Relaxed surfaces of Ca2Ir5Ga2 (R-3m)

Miller indices refer to the conventional cell with roughly a = 5.5 Å, c = 35.9 Å. A slab's termination, or an adsorbate's site, needn't be the most stable one. Unless it was free, the lattice is the bulk crystal's, which may come from another functional.

A (10-10) slab (28 Ca, 28 Ga and 70 Ir atoms), relaxed in r2SCAN with the first 42 atoms held:
126
Lattice="5.4711 0 0 0 36.1278 0 0 0 26.1437" pbc="T T F"
Ir 1.397 8.075 11.51
Ir 4.074 8.075 11.51
Ir 1.368 12.043 11.492
Ir 4.103 12.043 11.492
Ir 1.338 16.01 11.475
Ir 4.133 16.01 11.475
Ir 0 32.161 12.248
Ir 0 0 12.282
Ca 2.736 1.819 12.282
Ir 0 3.967 12.316
Ca 2.736 5.335 12.282
Ga 2.736 10.088 12.282
Ga 2.736 14.063 12.282
Ir 2.736 18.064 12.282
Ga 2.736 22.064 12.282
Ga 2.736 26.039 12.282
Ca 2.736 30.793 12.282
Ca 2.736 34.309 12.282
Ir 1.338 20.118 13.089
Ir 4.133 20.118 13.089
Ir 1.368 24.085 13.072
Ir 4.103 24.085 13.072
Ir 1.397 28.052 13.055
Ir 4.074 28.052 13.055
Ir 2.736 8.075 13.827
Ga 0 1.954 13.862
Ca 0 6.708 13.862
Ca 0 10.224 13.862
Ir 2.736 12.043 13.862
Ca 0 13.861 13.862
Ir 2.736 16.01 13.896
Ca 0 17.377 13.862
Ga 0 22.131 13.862
Ga 0 26.106 13.862
Ir 0 30.106 13.862
Ga 0 34.107 13.862
Ir 1.338 3.967 14.634
Ir 4.133 3.967 14.634
Ir 1.368 0 14.651
Ir 4.103 0 14.651
Ir 1.397 32.161 14.668
Ir 4.074 32.161 14.668
Ga 0 22.143 7.54
Ca 0 30.662 7.512
Ir 2.736 0.013 7.577
Ga 0 26.144 7.558
Ir 2.736 32.281 7.622
Ca 0 34.262 7.696
Ca 0 1.822 7.8
Ir 1.269 24.164 8.467
Ir 4.202 24.164 8.467
Ir 1.278 28.1 8.506
Ir 4.193 28.1 8.506
Ir 1.268 20.252 8.614
Ir 4.203 20.252 8.614
Ga 2.736 22.197 8.703
Ga 2.736 26.124 8.859
Ga 2.736 2.059 8.959
Ca 2.736 17.526 8.991
Ca 2.736 6.534 9.117
Ir 0 11.931 9.143
Ir 2.736 30.17 9.093
Ir 0 8.121 9.191
Ga 2.736 34.159 9.151
Ca 2.736 10.132 9.273
Ca 2.736 13.851 9.268
Ir 0 15.973 9.25
Ir 1.392 0.049 9.898
Ir 4.079 0.049 9.898
Ir 1.329 32.18 9.93
Ir 4.142 32.18 9.93
Ir 1.427 3.902 9.997
Ir 4.045 3.902 9.997
Ga 0 13.953 10.616
Ir 0 6.021 10.664
Ga 0 10.034 10.717
Ir 2.736 20.101 10.702
Ca 0 22.255 10.71
Ir 2.736 24.068 10.675
Ca 0 25.959 10.74
Ir 2.736 28.059 10.749
Ga 0 34.218 10.714
Ga 0 1.986 10.77
Ca 0 18.704 10.791
Ca 0 29.471 10.782
Ga 2.736 2.003 15.41
Ca 2.736 18.71 15.366
Ir 0 20.12 15.388
Ca 2.736 22.212 15.412
Ca 2.736 25.908 15.414
Ir 0 28.051 15.449
Ca 2.736 29.413 15.357
Ir 2.736 6 15.481
Ir 0 24.096 15.467
Ga 2.736 34.212 15.578
Ga 2.736 10.034 15.674
Ga 2.736 13.972 15.674
Ir 1.288 8.071 16.107
Ir 4.183 8.071 16.107
Ir 1.279 12.014 16.094
Ir 4.192 12.014 16.094
Ir 1.39 16.022 16.164
Ir 4.081 16.022 16.164
Ca 0 1.901 16.877
Ir 2.736 3.894 16.947
Ir 2.736 32.021 16.873
Ca 0 34.314 16.896
Ir 2.736 0.133 17
Ga 0 10.04 17.022
Ir 0 18.048 17.018
Ca 0 5.486 17.062
Ga 0 14 17.063
Ca 0 30.704 17.146
Ga 0 22.037 17.262
Ga 0 25.983 17.514
Ir 1.463 20.066 17.649
Ir 4.008 20.066 17.649
Ir 1.397 28.019 17.634
Ir 4.075 28.019 17.634
Ir 1.459 24.012 17.665
Ir 4.012 24.012 17.665
Ir 2.736 30.062 18.253
Ir 0 16.003 18.469
Ga 2.736 26.078 18.481
Ca 2.736 17.318 18.569
Ga 2.736 22.039 18.579

A (1 0 -1 10) slab (16 Ca, 16 Ga and 40 Ir atoms), relaxed in r2SCAN:
72
Lattice="5.4711 0 0 0 19.861 0 0 0 26.6458" pbc="T T F"
Ca 5.469 18.826 7.69
Ir 1.364 7.618 7.761
Ca 2.738 4.377 7.889
Ir 1.401 1.611 8.069
Ir 4.123 1.618 8.085
Ga 2.719 11.877 8.194
Ga 0.092 5.81 8.68
Ir 2.494 9.538 9.036
Ir 5.462 15.809 8.989
Ga 5.418 13.355 9.179
Ir 2.734 19.68 9.213
Ir 0.03 3.371 9.306
Ga 2.806 7.083 9.525
Ir 1.427 17.609 10.107
Ir 4.033 17.614 10.115
Ir 4.104 11.403 10.227
Ir 1.243 11.46 10.219
Ca 5.436 8.478 10.338
Ca 2.733 14.541 10.337
Ca 0.01 0.449 10.643
Ca 2.759 2.529 10.594
Ir 4.114 5.298 10.685
Ir 1.458 5.229 10.8
Ga 5.45 15.937 11.391
Ga 2.72 9.634 11.482
Ir 0.1 13.39 11.799
Ir 2.74 19.529 11.751
Ir 0.009 3.359 11.927
Ir 2.748 7.134 12.104
Ga 5.452 10.964 12.342
Ga 2.729 17.096 12.259
Ca 2.761 12.27 13.104
Ir 1.394 1.511 13.161
Ir 4.073 1.502 13.153
Ca 0.011 6.334 13.2
Ir 1.392 15.187 13.271
Ca 2.746 4.269 13.446
Ir 4.127 15.277 13.375
Ir 1.337 9.101 13.493
Ir 4.129 9.092 13.485
Ca 0.025 18.194 13.542
Ga 2.717 19.499 14.304
Ga 5.465 13.368 14.387
Ir 0.012 3.469 14.542
Ir 2.745 7.243 14.719
Ir 2.835 17.074 14.847
Ir 0.004 10.934 14.895
Ga 5.456 0.969 15.164
Ga 2.715 14.527 15.255
Ir 4.194 5.374 15.846
Ir 1.378 5.305 15.961
Ca 2.745 10.153 16.003
Ca 0.024 8.074 16.052
Ca 2.701 2.125 16.308
Ca 5.468 15.922 16.309
Ir 3.978 19.003 16.427
Ir 1.368 19.061 16.419
Ir 1.298 12.85 16.531
Ir 4.162 12.854 16.539
Ga 0.07 3.52 17.121
Ir 2.766 7.231 17.34
Ir 5.469 10.784 17.433
Ga 2.682 17.109 17.466
Ir 5.23 1.064 17.61
Ir 2.726 14.655 17.657
Ga 2.828 4.792 17.966
Ga 5.454 18.587 18.452
Ir 1.388 8.985 18.561
Ir 4.136 8.991 18.577
Ca 0.003 6.225 18.756
Ir 4.1 2.985 18.885
Ca 2.733 11.637 18.956
